Relaxed structures from a DFT study of a Si vacancy near the interface of SiO2 on Si(001) under 1.5% biaxial tension

They can include metastable forms and reference structures, such as a clean host or a free molecule. Learned potentials proposed many of the starting structures, and made any amorphous part.

A periodic cell (H6O69Si132), relaxed in r2SCAN:
207
Lattice="11.0519 0 0 0 11.0519 0 0.5807 0.1501 29.684" pbc="T T T"
O 2.858 8.325 0.188
O 8.45 2.753 0.284
Si 1.701 7.221 0.638
Si 1.319 1.297 0.744
Si 4.476 4.191 0.677
Si 3.982 9.458 0.658
Si 7.362 1.611 0.797
Si 7.596 7.515 0.801
Si 9.309 9.271 0.766
Si 9.569 3.826 0.876
Si 2.883 5.518 1.879
Si 5.676 8.348 1.948
Si 2.869 0.029 2.001
Si 8.454 5.604 1.996
Si 0.104 8.339 1.986
Si 5.774 2.829 2.081
Si 8.435 11.042 2.113
Si 0.048 2.653 2.19
Si 4.304 1.411 3.327
Si 1.512 4.155 3.316
Si 4.311 6.885 3.28
Si 7.094 4.225 3.436
Si 9.867 6.9 3.38
Si 1.471 9.718 3.367
Si 6.968 9.723 3.4
Si 9.776 1.327 3.555
Si 2.901 8.287 4.634
Si 5.645 0.049 4.747
Si 2.908 2.788 4.667
Si 0.163 5.523 4.729
Si 5.667 5.567 4.735
Si 8.415 8.301 4.685
Si 8.429 2.812 4.841
Si 0.132 11.023 4.818
Si 1.52 1.421 6.047
Si 4.287 4.155 6.037
Si 1.543 6.912 6.035
Si 4.256 9.685 6.017
Si 7.035 1.366 6.144
Si 7.056 6.951 6.088
Si 9.78 9.635 6.109
Si 9.823 4.243 6.169
Si 2.917 0.038 7.354
Si 5.683 2.811 7.409
Si 11.176 2.764 7.423
Si 2.892 5.519 7.38
Si 0.173 8.297 7.408
Si 5.616 8.296 7.395
Si 8.392 10.944 7.525
Si 8.471 5.722 7.565
Si 4.271 1.424 8.691
Si 1.513 4.15 8.728
Si 7.074 4.2 8.748
Si 4.252 6.898 8.729
Si 1.563 9.703 8.686
Si 9.8 1.353 8.766
Si 6.926 9.548 8.886
Si 9.886 7.202 9.013
Si 2.905 2.767 10.071
Si 8.418 2.77 10.084
Si 5.654 5.539 10.066
Si 11.214 5.544 10.091
Si 2.887 8.305 10.069
Si 11.215 11.002 10.054
Si 5.585 11.084 10.071
Si 9.839 9.319 11.017
Si 7.002 7.08 11.2
Si 1.535 1.366 11.383
Si 7.008 1.365 11.396
Si 4.323 4.116 11.405
Si 9.81 4.172 11.411
Si 1.591 6.838 11.425
Si 4.206 9.743 11.428
Si 8.386 10.794 12.434
Si 8.409 5.646 12.647
Si 11.153 8.176 12.643
Si 5.628 8.328 12.639
Si 11.206 2.73 12.687
Si 5.669 2.779 12.819
Si 2.989 5.483 12.761
Si 2.865 11.098 12.828
Si 9.744 1.195 13.747
Si 1.575 4.09 14.048
Si 4.347 6.963 14.04
Si 1.441 9.56 13.96
Si 7.012 9.634 14.005
Si 7.078 4.249 14.092
Si 9.8 6.89 14.121
Si 4.273 1.431 14.222
Si 8.515 2.647 15.177
Si 11.024 10.882 15.179
Si 2.85 8.264 15.331
Si 11.247 5.443 15.379
Si 8.374 8.308 15.425
Si 5.698 11.038 15.436
Si 5.842 5.814 15.469
Si 3.076 3.016 15.582
O 1.019 0.881 15.885
Si 10.233 3.634 16.488
Si 4.107 9.736 16.648
Si 7.392 1.17 16.65
Si 4.253 4.697 16.681
Si 1.791 6.632 16.689
Si 9.507 9.901 16.68
Si 0.802 2.02 17.015
O 2.32 2.616 17.036
Si 7.017 7.227 17.032
O 3.027 5.677 17.221
O 8.473 11.092 17.193
H 3.221 10.699 17.366
H 9.701 3.986 17.82
O 6.875 2.093 17.899
O 5.067 4.072 17.953
O 1.028 7.293 17.974
O 10.102 9.109 17.997
Si 5.489 8.651 18.155
O 11.361 1.245 18.348
Si 6.407 3.465 18.626
O 7.629 4.545 18.667
O 9.666 6.54 18.719
Si 10.728 7.783 18.712
Si 8.088 6.107 18.902
O 6.095 9.943 18.999
O 4.897 7.627 19.309
Si 11.126 1.224 19.942
O 5.978 3.096 20.127
O 11.159 8.247 20.204
O 9.533 1.174 20.307
O 0.768 2.564 20.501
O 7.839 6.375 20.503
Si 5.798 10.519 20.493
O 0.714 10.89 20.518
O 4.825 0.756 20.557
O 3.379 2.919 20.759
Si 4.692 7.771 20.917
Si 4.854 2.321 20.986
O 1.752 4.972 21.122
O 7.213 10.997 21.093
O 3.165 7.334 21.244
Si 11.099 9.553 21.162
Si 1.916 3.347 21.325
O 5.061 9.312 21.309
Si 8.76 0.237 21.398
O 9.533 9.867 21.457
O 5.653 6.793 21.77
Si 2.438 6.122 22.043
Si 7.137 6.184 21.959
O 7.075 4.622 22.423
O 5.346 2.539 22.516
O 0.806 9.233 22.547
O 8.857 0.98 22.82
O 1.682 2.884 22.852
O 3.581 5.322 22.866
O 1.392 6.743 23.106
O 7.877 7.025 23.136
Si 6.313 3.53 23.364
H 2.113 3.349 23.576
Si 0.708 8.091 23.686
O 10.225 7.768 24.009
O 7.324 2.588 24.211
Si 8.228 1.24 24.275
O 5.412 4.365 24.422
Si 4.027 5.187 24.402
Si 8.761 7.311 24.465
O 7.354 10.973 24.706
O 1.424 8.6 25.033
O 2.815 4.326 25.071
O 4.207 6.652 25.051
O 9.484 1.515 25.264
O 8.88 5.919 25.307
O 8.147 8.517 25.385
O 5.619 8.914 25.473
H 2.883 10.623 25.484
Si 7.048 9.688 25.668
O 0.823 2.757 25.896
Si 4.7 7.743 26.148
Si 2.229 9.481 26.131
Si 10.378 2.284 26.368
Si 2.104 3.639 26.353
O 9.581 3.667 26.733
Si 9.153 5.244 26.756
O 3.384 8.488 26.753
O 3.224 2.704 27.051
O 5.447 4.186 27.153
O 5.556 6.884 27.246
O 1.193 10.066 27.247
O 7.037 10.335 27.168
O 1.672 4.837 27.339
O 10.616 1.179 27.549
O 5.46 1.467 27.483
O 10.369 6.086 27.46
O 7.768 5.384 27.583
Si 4.681 2.868 27.736
Si 6.175 5.489 27.822
Si 6.255 0.244 28.217
Si 0.62 5.591 28.303
Si 11.285 10.913 28.25
O 10.162 9.909 28.878
O 1.437 6.796 29.018
H 7.897 7.416 29.05
O 5.199 10.361 29.025
O 7.331 0.955 29.193
O 4.514 3.18 29.32
O 11.115 4.506 29.356
O 5.896 5.418 29.426
O 1.068 0.337 29.549
H 2.453 2.401 29.461

A periodic cell (H6O69Si132, charge +1, net moment 1 μB), relaxed in r2SCAN:
207
Lattice="11.0519 0 0 0 11.0519 0 0.5807 0.1501 29.684" pbc="T T T"
O 2.864 8.352 0.183
O 8.457 2.78 0.279
Si 1.704 7.249 0.622
Si 3.989 9.484 0.645
Si 1.325 1.32 0.723
Si 4.475 4.216 0.664
Si 7.367 1.637 0.781
Si 7.6 7.547 0.784
Si 9.313 9.294 0.753
Si 9.577 3.854 0.862
Si 2.886 5.547 1.867
Si 5.68 8.376 1.938
Si 2.879 0.061 1.982
Si 8.463 5.642 1.97
Si 0.114 8.37 1.975
Si 8.438 0.012 2.095
Si 5.778 2.858 2.064
Si 0.062 2.683 2.172
Si 4.308 1.443 3.312
Si 1.521 4.185 3.305
Si 4.308 6.918 3.268
Si 7.098 4.277 3.396
Si 9.878 6.93 3.364
Si 1.491 9.748 3.352
Si 6.966 9.754 3.388
Si 9.786 1.347 3.521
Si 2.916 8.325 4.638
Si 5.643 0.088 4.734
Si 2.914 2.819 4.659
Si 0.184 5.56 4.714
Si 5.664 5.601 4.712
Si 8.422 8.332 4.663
Si 8.439 2.858 4.765
Si 0.148 11.053 4.791
Si 1.532 1.437 6.037
Si 4.285 4.199 6.028
Si 1.548 6.958 6.042
Si 4.28 9.711 6.035
Si 7.042 1.459 6.069
Si 9.842 4.239 6.11
Si 7.061 6.977 6.057
Si 9.787 9.679 6.075
Si 2.896 0.046 7.367
Si 8.425 0.045 7.404
Si 0.158 2.802 7.402
Si 5.669 2.839 7.387
Si 2.92 5.578 7.39
Si 11.184 8.316 7.406
Si 5.688 8.35 7.405
Si 8.451 5.657 7.467
Si 4.261 1.452 8.678
Si 1.53 4.19 8.724
Si 7.074 4.2 8.735
Si 4.315 6.95 8.742
Si 1.522 9.694 8.716
Si 9.816 1.411 8.751
Si 7.042 9.754 8.785
Si 9.814 7.086 8.894
Si 0.237 0.087 10.037
Si 5.591 0.081 10.031
Si 2.946 2.829 10.054
Si 8.416 2.783 10.089
Si 11.169 5.528 10.07
Si 5.721 5.58 10.077
Si 2.909 8.328 10.07
Si 8.419 8.562 10.348
Si 1.604 1.415 11.38
Si 7.001 1.372 11.391
Si 9.825 4.138 11.438
Si 4.368 4.156 11.396
Si 1.584 6.83 11.361
Si 4.269 9.732 11.41
Si 7.076 6.955 11.456
Si 8.34 10.715 12.382
Si 11.219 2.692 12.7
Si 5.615 8.301 12.708
Si 5.666 2.779 12.846
Si 2.977 5.465 12.78
Si 8.435 5.509 12.79
Si 2.921 11.097 12.804
Si 0.285 7.986 12.884
Si 9.74 1.114 13.698
Si 1.485 9.598 13.986
Si 7.007 9.618 14.04
Si 1.57 4.062 14.066
Si 4.324 6.941 14.079
Si 4.284 1.417 14.24
Si 7.083 4.165 14.187
Si 9.779 6.836 14.22
Si 8.531 2.549 15.195
Si 11.01 10.864 15.193
Si 11.271 5.394 15.439
Si 2.847 8.235 15.383
Si 5.841 5.788 15.51
Si 8.365 8.299 15.472
Si 5.701 11.029 15.471
Si 3.083 2.997 15.604
O 0.995 0.893 15.862
Si 10.222 3.582 16.511
Si 7.408 1.127 16.701
Si 4.258 4.67 16.723
Si 4.099 9.734 16.674
Si 9.521 9.872 16.724
Si 1.793 6.603 16.753
Si 0.806 1.991 17.04
O 2.326 2.583 17.047
Si 7.009 7.209 17.066
O 8.477 11.043 17.246
O 3.039 5.656 17.26
H 3.206 10.698 17.381
H 9.643 3.942 17.82
O 6.899 2.077 17.924
O 5.074 4.029 17.979
O 1.037 7.256 18.035
O 10.133 9.079 18.02
Si 5.48 8.642 18.186
O 11.377 1.187 18.353
Si 6.419 3.441 18.662
O 7.63 4.534 18.685
O 9.665 6.519 18.735
Si 10.733 7.756 18.764
Si 8.088 6.091 18.935
O 6.073 9.947 19.007
O 4.888 7.616 19.326
Si 11.142 1.196 19.956
O 5.995 3.075 20.158
O 9.547 1.153 20.305
O 11.144 8.227 20.252
O 0.79 2.547 20.48
O 7.832 6.376 20.522
Si 5.798 10.513 20.516
O 0.728 10.866 20.537
O 4.828 0.749 20.587
O 3.39 2.92 20.772
Si 4.682 7.762 20.94
Si 4.858 2.314 21.02
O 1.749 4.965 21.122
O 7.226 10.977 21.088
Si 11.106 9.543 21.206
Si 1.92 3.34 21.327
O 3.153 7.331 21.251
O 5.062 9.301 21.322
Si 8.766 0.238 21.412
O 9.545 9.872 21.502
O 5.645 6.783 21.782
Si 7.13 6.181 21.983
Si 2.431 6.112 22.051
O 7.077 4.619 22.435
O 5.347 2.538 22.546
O 0.825 9.224 22.579
O 8.845 1.017 22.812
O 1.669 2.874 22.849
O 3.583 5.316 22.862
O 1.391 6.727 23.121
O 7.868 7.034 23.147
Si 6.315 3.535 23.389
H 2.099 3.334 23.577
Si 0.71 8.073 23.712
O 10.222 7.757 24.009
O 7.325 2.599 24.24
Si 8.234 1.254 24.281
O 5.414 4.383 24.434
Si 4.026 5.2 24.402
Si 8.758 7.314 24.475
O 7.369 10.977 24.695
O 4.206 6.669 25.041
O 2.815 4.337 25.064
O 1.413 8.572 25.068
O 9.496 1.522 25.262
O 8.867 5.918 25.31
O 8.154 8.524 25.393
O 5.627 8.928 25.46
H 2.868 10.614 25.451
Si 7.056 9.699 25.663
O 0.826 2.774 25.893
Si 4.709 7.758 26.137
Si 2.232 9.481 26.133
Si 2.107 3.655 26.349
Si 10.384 2.296 26.367
O 9.585 3.675 26.738
Si 9.155 5.25 26.759
O 3.4 8.504 26.756
O 3.228 2.72 27.046
O 5.453 4.204 27.153
O 5.572 6.899 27.231
O 7.043 10.354 27.159
O 1.682 4.858 27.333
O 1.214 10.083 27.256
O 10.373 6.101 27.449
O 10.627 1.194 27.549
O 5.465 1.489 27.479
O 7.778 5.393 27.599
Si 4.684 2.887 27.73
Si 6.183 5.507 27.816
Si 6.263 0.266 28.205
Si 11.293 10.927 28.247
Si 0.628 5.615 28.289
O 10.167 9.922 28.867
O 1.44 6.824 29.006
H 7.894 7.452 29.034
O 5.21 10.382 29.016
O 7.34 0.976 29.183
O 4.51 3.202 29.316
O 11.128 4.533 29.349
H 2.449 2.409 29.423
O 5.893 5.447 29.421
O 1.056 0.349 29.562

A periodic cell (H6O69Si132, charge +1, net moment 1 μB), relaxed in r2SCAN:
207
Lattice="11.0519 0 0 0 11.0519 0 0.5807 0.1501 29.684" pbc="T T T"
O 2.86 8.338 0.174
O 8.454 2.766 0.271
Si 4.471 4.202 0.647
Si 1.7 7.236 0.61
Si 3.986 9.471 0.63
Si 1.318 1.308 0.71
Si 9.309 9.281 0.738
Si 7.364 1.623 0.771
Si 7.595 7.533 0.769
Si 9.572 3.842 0.853
Si 2.881 5.53 1.854
Si 5.676 8.359 1.924
Si 2.874 0.046 1.968
Si 8.456 5.627 1.96
Si 0.108 8.354 1.964
Si 5.773 2.843 2.051
Si 8.437 11.051 2.084
Si 0.059 2.671 2.162
Si 4.3 1.429 3.296
Si 1.516 4.17 3.295
Si 4.304 6.898 3.252
Si 1.486 9.736 3.338
Si 7.088 4.26 3.385
Si 9.872 6.914 3.351
Si 6.965 9.737 3.371
Si 9.786 1.332 3.512
Si 2.905 8.299 4.621
Si 5.638 0.065 4.716
Si 2.91 2.803 4.651
Si 0.172 5.543 4.707
Si 5.657 5.581 4.702
Si 8.416 8.316 4.65
Si 8.435 2.842 4.756
Si 0.151 11.04 4.783
Si 1.53 1.428 6.032
Si 7.016 1.448 6.049
Si 4.278 4.182 6.021
Si 1.541 6.932 6.03
Si 7.059 6.957 6.042
Si 4.26 9.706 6.009
Si 9.835 4.223 6.106
Si 9.791 9.655 6.055
Si 8.451 0.044 7.381
Si 0.147 2.79 7.401
Si 5.663 2.822 7.389
Si 2.907 5.556 7.387
Si 5.653 8.302 7.39
Si 11.186 8.305 7.402
Si 2.897 11.079 7.362
Si 8.435 5.647 7.475
Si 6.895 9.867 8.621
Si 4.254 1.436 8.675
Si 1.527 4.166 8.723
Si 7.06 4.182 8.737
Si 1.528 9.694 8.7
Si 9.818 1.407 8.753
Si 4.281 6.925 8.755
Si 9.837 7.039 8.868
Si 5.592 0.077 10.097
Si 2.893 2.763 10.087
Si 8.416 2.781 10.089
Si 5.657 5.513 10.079
Si 11.189 5.526 10.1
Si 2.876 8.308 10.072
Si 11.181 11.015 10.057
Si 9.754 9.471 11.146
Si 1.532 1.346 11.398
Si 6.997 1.415 11.428
Si 4.302 4.117 11.423
Si 9.82 4.138 11.442
Si 7.01 6.838 11.439
Si 1.552 6.856 11.419
Si 4.234 9.715 11.418
Si 8.338 10.876 12.537
Si 11.095 8.172 12.649
Si 11.218 2.712 12.717
Si 5.66 8.324 12.666
Si 2.961 5.499 12.762
Si 8.438 5.515 12.794
Si 2.875 11.067 12.829
Si 5.646 2.791 12.856
Si 9.741 1.228 13.822
Si 4.344 6.957 14.049
Si 1.421 9.545 13.962
Si 1.576 4.091 14.069
Si 7.001 9.638 14.064
Si 4.264 1.413 14.238
Si 7.063 4.187 14.201
Si 9.802 6.874 14.175
Si 11.025 10.876 15.209
Si 8.512 2.628 15.288
Si 2.833 8.248 15.339
Si 11.254 5.429 15.421
Si 5.834 5.816 15.496
Si 8.375 8.299 15.46
Si 5.676 11.033 15.484
Si 3.082 3.009 15.593
O 1.033 0.879 15.886
Si 10.249 3.629 16.556
Si 7.385 1.135 16.723
Si 4.255 4.687 16.704
Si 1.794 6.617 16.725
Si 4.076 9.722 16.668
Si 9.515 9.884 16.72
Si 0.821 2.001 17.039
O 2.337 2.604 17.047
Si 7.011 7.221 17.057
O 3.031 5.663 17.247
O 8.463 11.049 17.242
H 3.182 10.674 17.388
H 9.766 3.99 17.903
O 6.865 2.054 17.969
O 5.078 4.043 17.954
O 1.035 7.277 18.007
O 10.12 9.09 18.021
Si 5.472 8.643 18.17
O 11.386 1.204 18.355
Si 6.407 3.451 18.66
O 7.634 4.528 18.662
O 9.665 6.527 18.73
Si 10.734 7.765 18.749
Si 8.089 6.088 18.917
O 6.069 9.947 18.992
O 4.889 7.615 19.316
Si 11.135 1.2 19.953
O 5.966 3.123 20.161
O 11.152 8.23 20.239
O 9.539 1.145 20.292
O 0.766 2.551 20.495
O 7.826 6.36 20.507
Si 5.794 10.516 20.498
O 0.725 10.871 20.535
O 4.838 0.763 20.566
O 3.37 2.907 20.779
Si 4.681 7.767 20.927
Si 4.848 2.324 21.012
O 1.743 4.966 21.118
O 7.223 10.966 21.082
O 3.153 7.33 21.243
Si 11.108 9.543 21.195
Si 1.904 3.341 21.331
O 5.05 9.31 21.306
Si 8.762 0.229 21.4
O 9.546 9.867 21.498
O 5.645 6.792 21.776
Si 2.433 6.112 22.041
Si 7.127 6.179 21.969
O 7.07 4.62 22.435
O 5.342 2.534 22.541
O 0.825 9.222 22.572
O 8.839 1.015 22.799
O 1.655 2.885 22.857
O 3.585 5.312 22.851
O 1.396 6.725 23.117
O 7.872 7.031 23.131
Si 6.309 3.53 23.382
H 2.088 3.352 23.579
Si 0.712 8.07 23.702
O 10.225 7.75 24.002
O 7.32 2.594 24.235
Si 8.23 1.249 24.267
O 5.407 4.373 24.432
Si 4.024 5.197 24.391
Si 8.759 7.307 24.459
O 7.368 10.971 24.687
O 4.205 6.666 25.031
O 2.807 4.345 25.059
O 1.412 8.568 25.061
O 9.494 1.514 25.249
O 8.865 5.911 25.297
O 8.154 8.514 25.383
H 2.87 10.61 25.447
O 5.627 8.921 25.454
Si 7.058 9.69 25.65
O 0.824 2.767 25.887
Si 4.708 7.751 26.128
Si 2.233 9.475 26.123
Si 2.107 3.647 26.339
Si 10.381 2.288 26.353
O 9.58 3.665 26.729
Si 9.153 5.241 26.744
O 3.4 8.498 26.749
O 3.232 2.709 27.027
O 5.458 4.191 27.144
O 5.568 6.889 27.224
O 7.046 10.341 27.15
O 1.687 4.838 27.34
O 1.215 10.076 27.251
O 10.375 6.089 27.435
O 10.623 1.185 27.538
O 5.465 1.476 27.468
O 7.779 5.389 27.59
Si 4.685 2.875 27.714
Si 6.183 5.498 27.804
Si 6.263 0.252 28.191
Si 11.288 10.918 28.233
Si 0.625 5.603 28.278
O 10.162 9.91 28.854
O 1.434 6.814 28.997
H 7.892 7.438 29.019
O 5.209 10.369 29.006
O 7.337 0.962 29.175
O 4.505 3.188 29.302
O 11.121 4.527 29.344
H 2.445 2.394 29.408
O 5.892 5.434 29.411
O 1.043 0.338 29.556

A periodic cell (H6O69Si132, charge +1, net moment 1 μB), relaxed in r2SCAN:
207
Lattice="11.0519 0 0 0 11.0519 0 0.5807 0.1501 29.684" pbc="T T T"
O 2.861 8.304 0.17
O 8.457 2.729 0.266
Si 4.463 4.172 0.645
Si 1.7 7.203 0.609
Si 3.985 9.438 0.63
Si 1.314 1.271 0.714
Si 9.299 9.243 0.722
Si 7.361 1.591 0.766
Si 7.589 7.495 0.756
Si 9.578 3.8 0.85
Si 2.874 5.497 1.853
Si 8.457 5.593 1.943
Si 0.098 8.323 1.947
Si 5.675 8.323 1.921
Si 2.869 0.009 1.968
Si 5.768 2.811 2.04
Si 8.429 11.006 2.074
Si 0.056 2.624 2.173
Si 4.296 6.866 3.248
Si 4.298 1.396 3.289
Si 1.51 4.137 3.294
Si 9.868 6.881 3.34
Si 1.472 9.692 3.328
Si 7.094 4.226 3.366
Si 6.959 9.701 3.374
Si 9.777 1.269 3.514
Si 2.905 2.768 4.64
Si 2.89 8.272 4.607
Si 5.627 0.035 4.709
Si 8.425 2.796 4.731
Si 0.166 5.514 4.698
Si 5.66 5.542 4.683
Si 8.417 8.273 4.65
Si 0.147 10.973 4.799
Si 1.526 1.385 6.022
Si 7.026 1.411 6.038
Si 4.285 4.145 6.002
Si 1.529 6.901 6.034
Si 7.047 6.927 6.036
Si 4.239 9.665 5.991
Si 9.832 4.176 6.078
Si 9.772 9.587 6.097
Si 5.634 8.305 7.343
Si 11.194 2.748 7.377
Si 5.647 2.776 7.363
Si 2.929 5.531 7.357
Si 8.379 5.519 7.403
Si 0.168 8.26 7.436
Si 2.892 11.052 7.351
Si 8.418 11.063 7.366
Si 4.269 1.39 8.665
Si 9.805 1.376 8.731
Si 1.54 4.139 8.671
Si 7.033 4.137 8.715
Si 4.291 6.918 8.724
Si 1.522 9.675 8.707
Si 7.015 9.686 8.677
Si 11.247 5.497 10.032
Si 8.389 8.277 9.985
Si 5.629 11.097 10.047
Si 2.927 2.759 10.063
Si 8.414 2.766 10.065
Si 5.673 5.521 10.055
Si 2.907 8.315 10.057
Si 11.199 11.041 10.055
Si 9.806 9.598 11.32
Si 1.549 1.369 11.384
Si 6.993 1.412 11.407
Si 4.312 4.142 11.406
Si 9.805 4.182 11.371
Si 1.525 6.898 11.365
Si 7.087 6.883 11.376
Si 4.266 9.73 11.395
Si 8.349 10.984 12.629
Si 11.243 2.769 12.681
Si 2.952 5.524 12.731
Si 11.139 8.203 12.694
Si 5.684 8.346 12.654
Si 5.657 2.808 12.843
Si 8.456 5.535 12.785
Si 2.902 11.085 12.815
Si 9.759 1.332 13.859
Si 4.353 6.988 14.026
Si 1.464 9.572 13.98
Si 1.587 4.124 14.056
Si 7.013 9.66 14.078
Si 4.279 1.431 14.229
Si 7.082 4.21 14.188
Si 9.823 6.887 14.181
Si 11.049 10.921 15.196
Si 8.53 2.697 15.335
Si 11.278 5.452 15.429
Si 2.871 8.28 15.353
Si 5.841 5.836 15.474
Si 8.392 8.313 15.462
Si 5.688 11.058 15.494
Si 3.094 3.028 15.585
O 1.061 0.899 15.9
Si 10.28 3.671 16.597
Si 7.403 1.162 16.726
Si 4.274 4.704 16.692
Si 1.821 6.64 16.724
Si 4.103 9.747 16.692
Si 9.535 9.908 16.707
Si 0.841 2.023 17.05
O 2.354 2.635 17.045
Si 7.022 7.231 17.05
O 3.056 5.683 17.243
O 8.483 11.072 17.23
H 3.196 10.686 17.413
O 5.102 4.056 17.936
O 6.879 2.059 17.986
H 9.85 4.046 17.959
O 1.054 7.293 18.003
O 10.154 9.12 18.005
Si 5.499 8.657 18.179
O 11.4 1.215 18.358
Si 6.423 3.465 18.659
O 7.655 4.537 18.655
O 9.672 6.56 18.721
Si 10.752 7.789 18.739
Si 8.102 6.1 18.914
O 6.109 9.953 19.004
O 4.916 7.626 19.322
Si 11.145 1.216 19.956
O 5.968 3.149 20.159
O 11.171 8.251 20.229
O 9.549 1.161 20.298
O 4.852 0.775 20.549
O 0.773 2.573 20.486
O 7.838 6.362 20.505
Si 5.812 10.53 20.502
O 0.736 10.891 20.545
O 3.377 2.915 20.773
Si 4.703 7.778 20.933
Si 4.857 2.334 21.005
O 1.759 4.981 21.107
O 7.232 10.991 21.097
O 3.175 7.34 21.246
Si 11.118 9.557 21.194
Si 1.914 3.356 21.325
O 5.065 9.324 21.309
Si 8.775 0.24 21.404
O 9.552 9.873 21.483
O 5.666 6.804 21.784
Si 2.449 6.121 22.038
Si 7.144 6.178 21.97
O 7.081 4.618 22.432
O 5.35 2.535 22.535
O 0.827 9.229 22.572
O 8.862 1.008 22.812
O 1.657 2.898 22.848
O 3.594 5.311 22.85
O 1.409 6.734 23.11
O 7.898 7.02 23.132
Si 6.319 3.528 23.379
H 2.096 3.352 23.574
Si 0.725 8.076 23.701
O 10.242 7.749 24.015
O 7.326 2.586 24.229
Si 8.228 1.235 24.271
O 5.418 4.372 24.428
Si 4.026 5.181 24.391
Si 8.776 7.3 24.466
O 7.358 10.958 24.677
O 2.815 4.311 25.047
O 4.189 6.647 25.042
O 1.435 8.576 25.053
O 9.481 1.488 25.269
O 8.882 5.905 25.306
O 8.162 8.508 25.379
O 5.63 8.894 25.443
H 2.889 10.614 25.47
Si 7.054 9.675 25.642
O 0.82 2.739 25.871
Si 4.707 7.733 26.13
Si 2.247 9.473 26.131
Si 2.1 3.622 26.325
Si 10.381 2.267 26.358
O 9.587 3.649 26.728
Si 9.15 5.222 26.75
O 3.409 8.491 26.756
O 3.217 2.684 27.026
O 5.439 4.168 27.139
O 7.036 10.323 27.141
O 5.566 6.868 27.223
O 1.668 4.821 27.31
O 1.218 10.062 27.253
O 10.63 1.17 27.546
O 5.452 1.451 27.468
O 10.358 6.065 27.469
O 7.765 5.353 27.578
Si 4.67 2.85 27.713
Si 6.171 5.471 27.8
Si 6.255 0.228 28.189
Si 11.284 10.895 28.237
Si 0.623 5.567 28.283
O 10.152 9.882 28.839
O 1.441 6.774 28.994
H 7.874 7.401 29.009
O 5.207 10.341 29.005
O 7.335 0.935 29.166
O 4.49 3.163 29.299
O 11.144 4.474 29.347
H 2.436 2.352 29.405
O 5.883 5.405 29.406
O 1.028 0.301 29.57
